Relaxed surfaces of YBi2Mn3O11 (Pn-3)

Miller indices refer to the conventional cell with roughly a = 9.1 Å. A slab's termination, or an adsorbate's site, needn't be the most stable one. Unless it was free, the lattice is the bulk crystal's, which may come from another functional.

A (111) slab (16 Bi, 24 Mn, 88 O and 8 Y atoms, net moment 64 μB), relaxed in r2SCAN:
136
Lattice="12.7997 0 0 6.3999 11.0849 0 0 0 26.4344" pbc="T T F"
O 5.245 1.226 7.425
O 9.115 3.93 7.425
O 4.839 5.929 7.425
O 0 0 7.618
O 15.036 5.967 8.498
O 10.449 6.165 8.498
O 12.914 10.038 8.498
Bi 12.969 2.065 8.642
Bi 8.104 9.906 8.642
Bi 17.327 10.199 8.642
Mn 5.494 0.281 8.659
Mn 9.809 4.617 8.659
Mn 3.896 6.186 8.659
O 8.946 0.209 9.191
O 2.108 3.233 9.191
O 8.146 7.643 9.191
O 10.833 3.549 9.568
O 17.11 7.607 9.568
O 10.457 11.014 9.568
O 1.407 0.723 9.791
O 11.471 0.857 9.791
O 6.493 1.045 9.842
Bi 6.4 3.695 9.815
O 4.059 4.939 9.842
O 8.648 5.1 9.842
O 6.322 9.505 9.791
O 13.069 5.107 10.021
O 10.687 8.298 10.021
O 14.642 8.765 10.021
Mn 14.879 4.823 10.065
Mn 9.537 6.873 10.065
Mn 13.984 10.474 10.065
Y 12.8 7.39 10.532
Y 9.622 1.736 10.758
Y 3.092 1.884 10.758
Y 6.485 7.465 10.758
Mn 11.803 4.299 11.144
Mn 15.975 8.072 11.144
Mn 10.621 9.799 11.144
O 12.777 2.675 11.172
O 10.963 5.983 11.2
O 14.937 6.503 11.2
O 12.499 9.684 11.2
O 16.895 9.728 11.172
O 8.728 9.768 11.172
O 5.046 2.909 11.275
O 7.757 2.916 11.275
O 6.396 5.26 11.275
Bi 0 0 11.458
O 8.27 0.092 11.668
O 2.345 3.877 11.668
O 8.585 7.116 11.668
O 4.2 0.34 12.162
O 10.405 3.468 12.162
O 4.594 7.277 12.162
O 10.631 0.868 12.565
O 1.836 1.444 12.565
O 6.732 8.772 12.565
Bi 6.293 1.656 12.724
Mn 13.767 3.118 12.712
Bi 8.219 4.622 12.724
O 12.773 4.709 12.671
Bi 4.687 4.807 12.724
Mn 8.617 8.688 12.712
O 15.135 8.707 12.671
O 10.491 8.753 12.671
Mn 16.015 10.364 12.712
O 12.8 7.39 12.831
O 6.4 3.695 13.603
Mn 3.184 0.721 13.722
Mn 10.583 2.397 13.722
Bi 14.512 6.278 13.711
Bi 10.98 6.463 13.711
Mn 5.432 7.967 13.722
Bi 12.907 9.429 13.711
O 8.708 2.331 13.763
O 4.065 2.378 13.763
O 6.427 6.376 13.763
O 12.467 2.313 13.869
O 17.363 9.641 13.869
O 8.569 10.217 13.869
O 14.605 3.808 14.273
O 8.795 7.617 14.273
O 14.999 10.745 14.273
O 10.615 3.969 14.767
O 16.855 7.208 14.767
O 10.93 10.993 14.767
Bi 0 0 14.976
O 6.7 1.401 15.234
O 4.263 4.582 15.234
O 8.236 5.102 15.234
O 12.803 5.825 15.16
O 11.443 8.169 15.16
O 14.153 8.176 15.16
Mn 8.578 1.286 15.29
O 10.472 1.317 15.262
O 2.305 1.357 15.262
Mn 3.224 3.013 15.29
Mn 7.397 6.786 15.29
O 6.423 8.41 15.262
Y 12.714 3.62 15.677
Y 16.107 9.201 15.677
Y 9.578 9.349 15.677
Y 6.4 3.695 15.902
Mn 5.216 0.611 16.37
O 4.557 2.32 16.413
O 8.512 2.787 16.413
Mn 9.663 4.212 16.37
O 6.13 5.978 16.413
Mn 4.321 6.262 16.37
O 12.877 1.58 16.643
O 10.552 5.984 16.592
O 15.141 6.146 16.592
Bi 12.8 7.39 16.619
O 12.706 10.039 16.592
O 7.729 10.228 16.643
O 17.793 10.362 16.643
O 8.743 0.071 16.867
O 2.09 3.478 16.867
O 8.367 7.536 16.867
O 11.054 3.442 17.243
O 17.092 7.852 17.243
O 10.253 10.876 17.243
Bi 1.873 0.886 17.793
Bi 11.096 1.179 17.793
Mn 15.303 4.899 17.776
Mn 9.391 6.467 17.776
Bi 6.231 9.02 17.793
Mn 13.705 10.803 17.776
O 6.286 1.046 17.936
O 8.751 4.92 17.936
O 4.163 5.118 17.936
O 0 0 18.817
O 14.36 5.156 19.01
O 10.084 7.155 19.01
O 13.954 9.859 19.01

A (110) slab (16 Bi, 24 Mn, 88 O and 8 Y atoms, net moment 64 μB), relaxed in r2SCAN with the first 58 atoms held:
136
Lattice="9.0508 0 0 0 12.7997 0 0 0 27.8258" pbc="T T F"
O 0.354 2.15 11.727
Mn 2.263 2.211 11.737
O 4.172 2.201 11.675
O 8.697 8.55 11.727
O 4.879 8.601 11.675
Mn 6.788 8.611 11.737
O 2.226 0.326 11.9
O 6.788 2.325 11.851
O 2.263 4.075 11.851
O 6.825 6.725 11.9
O 2.263 8.725 11.851
O 6.788 10.475 11.851
Y 0 0 12.726
Mn 5.389 3.2 12.726
Mn 8.187 3.2 12.726
Y 0 6.4 12.726
Mn 0.864 9.6 12.726
Mn 3.662 9.6 12.726
O 2.263 2.325 13.601
O 6.788 4.075 13.601
O 2.226 6.074 13.551
O 6.788 8.725 13.601
O 2.263 10.475 13.601
O 6.825 12.474 13.551
Mn 2.263 4.189 13.715
O 0.354 4.25 13.724
Mn 6.788 10.589 13.715
O 8.697 10.65 13.724
O 4.172 4.199 13.776
O 4.879 10.598 13.776
O 8.237 1.824 14.05
O 0.814 8.224 14.05
O 5.339 1.876 14.101
O 3.711 8.276 14.101
Bi 3.504 0 14.17
Bi 5.547 6.4 14.17
O 1.311 0 14.58
O 7.74 6.4 14.58
Mn 6.788 0.989 14.936
Mn 2.263 7.389 14.936
O 2.299 4.025 15.6
O 6.752 10.425 15.6
O 5.551 0 15.926
O 8.026 0 15.926
O 3.214 1.346 15.926
Bi 1.022 1.755 15.926
Y 4.525 3.2 15.926
Bi 8.029 4.645 15.926
O 5.837 5.054 15.926
O 1.025 6.4 15.926
O 3.5 6.4 15.926
O 5.837 7.746 15.926
Bi 8.029 8.155 15.926
Y 4.525 9.6 15.926
Bi 1.022 11.044 15.926
O 3.214 11.454 15.926
O 6.752 2.374 16.251
O 2.299 8.774 16.251
O 1.388 1.162 7.35
O 7.663 7.562 7.35
Bi 5.522 0.125 7.843
Bi 3.529 6.524 7.843
O 7.681 0.254 7.926
O 3.773 1.969 7.869
O 1.37 6.653 7.926
O 5.278 8.369 7.869
Mn 2.395 1.171 8.56
Mn 6.656 7.571 8.56
Bi 0.698 5.109 9.202
O 5.612 6.311 9.202
Bi 8.353 11.509 9.202
O 3.439 12.711 9.202
O 6.675 3.935 9.292
O 3.196 5.014 9.299
O 2.375 10.335 9.292
O 5.855 11.414 9.299
O 5.815 1.369 9.498
O 7.994 6.387 9.518
O 3.235 7.769 9.498
O 1.057 12.787 9.518
Y 4.513 3.211 9.681
Y 4.538 9.611 9.681
Bi 7.892 2.091 9.779
O 2.23 2.385 9.781
Bi 1.158 8.491 9.779
O 6.821 8.785 9.781
Mn 6.78 5.355 10.488
Mn 2.27 11.755 10.488
O 1.278 6.396 10.797
O 7.773 12.796 10.797
O 5.286 4.572 11.37
O 8.224 4.559 11.357
Bi 3.383 6.164 11.378
O 0.827 10.958 11.357
O 3.765 10.972 11.37
Bi 5.668 12.564 11.378
Mn 2.27 5.452 16.867
Mn 6.78 11.852 16.867
O 1.28 0.017 17.336
O 7.77 6.417 17.336
O 3.749 4.526 17.731
O 5.301 10.926 17.731
Bi 3.491 0.097 17.763
O 0.827 4.507 17.813
Bi 5.56 6.497 17.763
O 8.224 10.907 17.813
Mn 6.755 2.115 18.141
O 4.908 2.22 18.127
Mn 2.296 8.515 18.141
O 4.143 8.62 18.127
O 6.875 4.006 18.188
O 2.176 10.406 18.188
O 6.871 0.286 18.276
O 2.18 6.686 18.276
O 8.809 2.056 18.519
O 0.242 8.456 18.519
O 2.444 2.249 18.593
O 6.607 8.649 18.593
Mn 0.963 3.309 19.138
Mn 3.739 3.477 19.119
Y 0.049 6.252 19.095
Mn 8.088 9.708 19.138
Mn 5.312 9.877 19.119
Y 9.001 12.652 19.095
Mn 6.908 4.175 19.935
Mn 2.143 10.574 19.935
O 6.946 2.316 19.992
O 2.35 4.179 19.985
O 6.967 5.916 19.955
O 2.104 8.716 19.992
O 6.701 10.579 19.985
O 2.084 12.315 19.955
O 5.027 4.019 20.139
O 4.024 10.419 20.139
O 8.788 4.211 20.162
O 0.262 10.611 20.162

A (100) slab (16 Bi, 24 Mn, 88 O and 8 Y atoms, net moment 64 μB), relaxed in r2SCAN with the first 74 atoms held:
136
Lattice="9.0508 0 0 0 9.0508 0 0 0 33.2438" pbc="T T F"
Bi 1.022 1.022 12.018
Bi 3.504 3.504 12.018
O 6.788 6.788 12.014
O 6.752 0.354 12.225
Mn 6.788 2.263 12.175
O 6.825 4.172 12.225
O 0.814 6.752 12.686
O 3.711 6.825 12.686
Y 4.525 0 13.039
Y 0 4.525 13.039
O 5.339 2.226 13.393
O 8.237 2.299 13.393
O 2.226 4.879 13.853
Mn 2.263 6.788 13.903
O 2.299 8.697 13.853
O 2.263 2.263 14.064
Bi 5.547 5.547 14.061
Bi 8.029 8.029 14.061
O 7.74 5.837 14.35
O 5.837 7.74 14.35
O 0.354 0.814 15.338
O 4.172 0.814 15.265
Mn 2.263 0.864 15.302
O 6.788 1.025 15.302
Mn 5.389 2.263 15.302
Mn 8.187 2.263 15.302
O 6.788 3.5 15.302
O 0.354 3.711 15.265
Mn 2.263 3.662 15.302
O 4.172 3.711 15.338
O 1.025 6.788 15.302
O 3.5 6.788 15.302
O 5.837 5.837 16.253
O 7.74 7.74 16.253
O 2.263 2.263 16.539
Bi 8.029 5.547 16.543
Bi 5.547 8.029 16.543
Mn 2.263 6.788 16.701
O 2.299 4.879 16.751
O 2.226 8.697 16.751
O 8.237 2.226 17.211
O 5.339 2.299 17.211
Y 0 0 17.565
Y 4.525 4.525 17.565
O 0.814 6.825 17.918
O 3.711 6.752 17.918
O 6.825 0.354 18.378
Mn 6.788 2.263 18.428
O 6.752 4.172 18.378
Bi 3.504 1.022 18.586
Bi 1.022 3.504 18.586
O 6.788 6.788 18.59
O 1.311 1.311 18.876
O 3.214 3.214 18.876
O 5.551 2.263 19.827
O 8.026 2.263 19.827
O 4.879 5.339 19.791
Mn 6.788 5.389 19.827
O 2.263 5.551 19.827
Mn 0.864 6.788 19.827
Mn 3.662 6.788 19.827
O 2.263 8.026 19.827
Mn 6.788 8.187 19.827
O 8.697 8.237 19.791
O 8.697 5.339 19.864
O 4.879 8.237 19.864
O 3.214 1.311 20.779
O 1.311 3.214 20.779
Bi 1.022 1.022 21.068
Bi 3.504 3.504 21.068
O 6.788 6.788 21.065
Mn 6.788 2.263 21.226
O 6.752 0.354 21.276
O 6.825 4.172 21.276
O 2.49 5.388 7.132
O 2.035 8.188 7.132
Mn 2.263 6.788 7.914
O 8.201 2.118 8.212
O 5.375 2.408 8.212
Y 4.645 4.562 8.719
Y 8.932 9.014 8.719
O 0.844 6.761 8.872
O 3.682 6.815 8.872
Mn 6.788 2.263 9.204
O 6.813 0.333 9.279
O 6.763 4.192 9.279
Bi 3.78 1.063 9.607
Bi 0.746 3.463 9.607
O 6.788 6.788 9.555
O 1.312 1.281 9.671
O 3.213 3.244 9.671
O 5.544 2.228 10.728
O 8.032 2.297 10.728
O 4.891 5.367 10.736
O 8.686 8.21 10.736
O 8.718 5.302 10.843
Mn 6.833 5.405 10.759
O 2.287 5.553 10.803
O 2.238 8.023 10.803
Mn 6.743 8.171 10.759
O 4.858 8.274 10.843
Mn 0.882 6.76 10.856
Mn 3.643 6.816 10.856
O 3.223 1.326 11.688
O 1.302 3.2 11.688
O 0.815 6.769 21.749
O 3.711 6.807 21.749
Y 9.029 4.613 22.053
Y 4.547 8.963 22.053
O 5.34 2.181 22.494
O 8.236 2.345 22.494
O 2.173 4.869 22.977
O 2.353 8.707 22.977
O 2.263 2.263 23.117
Mn 2.263 6.788 23.126
Bi 5.279 5.615 23.368
Bi 8.297 7.961 23.368
O 7.722 5.788 23.51
O 5.854 7.788 23.51
Mn 2.248 0.946 24.323
Mn 8.211 2.242 24.266
Mn 5.365 2.283 24.266
Mn 2.278 3.579 24.323
O 3.572 6.678 24.304
O 0.953 6.899 24.304
O 0.386 0.864 24.414
O 4.158 0.868 24.422
O 0.368 3.658 24.422
O 4.139 3.661 24.414
O 6.759 1.076 24.598
O 6.817 3.45 24.598
O 5.805 5.886 25.527
O 7.771 7.69 25.527
O 2.263 2.263 25.562
Bi 7.915 5.467 25.567
Bi 5.661 8.109 25.567
